Relaxed point defects in BaSiN2 (Cmce)

Each is one defect in a periodic cell, named by the atoms that it adds and removes. Nearby atoms may have rearranged, and its site needn't be the most stable one. Unless it was free, the lattice is the bulk crystal's, which may come from another functional.

One N vacancy (Ba24N47Si24, net moment 1 μB), relaxed in r2SCAN:
95
Lattice="0 -11.445 0 8.4179 -5.7225 7.5945 -16.8357 11.445 0" pbc="T T T"
Ba -5.615 -7.578 0.48
Ba 0 -7.581 0.471
Ba -14.028 -1.871 0.479
Ba -2.808 -1.871 0.479
Ba -8.418 -1.77 0.527
Ba -11.221 3.867 0.48
N -8.418 4.715 0.533
N -2.807 -6.868 0.601
N 0 -1.158 0.587
N -11.227 -1.138 0.616
N -5.608 -1.138 0.616
N -14.029 4.577 0.601
Si 0 -10.89 1.047
Si -8.418 -5.027 1.034
Si -2.807 -5.154 1.063
Si -11.225 0.581 1.067
Si -5.61 0.581 1.067
Si -14.029 6.291 1.063
N -1.403 -10.362 1.888
N 1.403 -10.362 1.888
N -9.831 -4.601 1.934
N -7.005 -4.601 1.934
N -4.208 -4.611 1.892
N -1.399 -4.626 1.893
N 1.399 -4.626 1.893
N -12.627 1.117 1.909
N -9.822 1.14 1.891
N -7.013 1.14 1.891
N -4.208 1.117 1.909
N -12.628 6.834 1.892
Si 2.807 -10.891 2.731
Si -5.596 -5.151 2.743
Si 0 -5.169 2.73
Si -8.418 0.607 2.728
Si -2.807 0.554 2.731
Si -11.24 6.294 2.743
N 2.825 -12.608 3.169
N -5.594 -6.868 3.191
N 0 -6.883 3.188
N -2.825 -1.164 3.169
N -8.418 -1.112 3.188
N -11.242 4.577 3.191
Ba -2.808 -7.596 3.312
Ba 2.808 -7.596 3.312
Ba -11.223 -1.871 3.309
Ba -5.613 -1.871 3.309
Ba 0 -1.901 3.27
Ba -8.418 3.923 3.272
Ba 0 -9.584 4.2
Ba -8.418 -3.819 4.284
Ba -2.796 -3.843 4.29
Ba 2.796 -3.843 4.29
Ba -11.219 1.891 4.284
Ba -5.617 1.891 4.284
N 2.774 -10.31 4.411
N -5.596 -4.557 4.416
N 0 -4.573 4.402
N -2.774 1.135 4.411
N -8.418 1.2 4.4
N -11.24 6.888 4.416
Si 2.805 -12.033 4.849
Si -2.805 -0.588 4.849
Si -5.604 -6.274 4.864
Si 0 -6.287 4.863
Si -8.418 -0.519 4.855
Si -11.231 5.171 4.864
N 4.216 -12.536 5.69
N -4.207 -6.819 5.703
N -1.405 -6.819 5.7
N 1.405 -6.819 5.7
N 4.207 -6.819 5.703
N -1.426 -1.215 5.67
N 1.426 -1.215 5.67
N -9.817 -1.059 5.693
N -7.019 -1.059 5.693
N -4.216 -1.091 5.69
N -9.82 4.632 5.679
N -7.016 4.632 5.679
Si 0 -0.541 6.415
Si 5.609 -11.987 6.525
Si -2.806 -6.272 6.535
Si 2.806 -6.272 6.535
Si -5.609 -0.542 6.525
Si -8.418 5.169 6.512
N 5.595 -10.271 6.988
N -8.418 -4.56 6.977
N -2.811 -4.555 6.986
N 2.811 -4.555 6.986
N -5.595 1.174 6.988
Ba 2.791 -9.561 7.113
Ba -5.607 -3.834 7.109
Ba 0 -3.804 7.073
Ba 5.607 -3.834 7.109
Ba -8.418 1.886 7.1
Ba -2.791 1.884 7.113
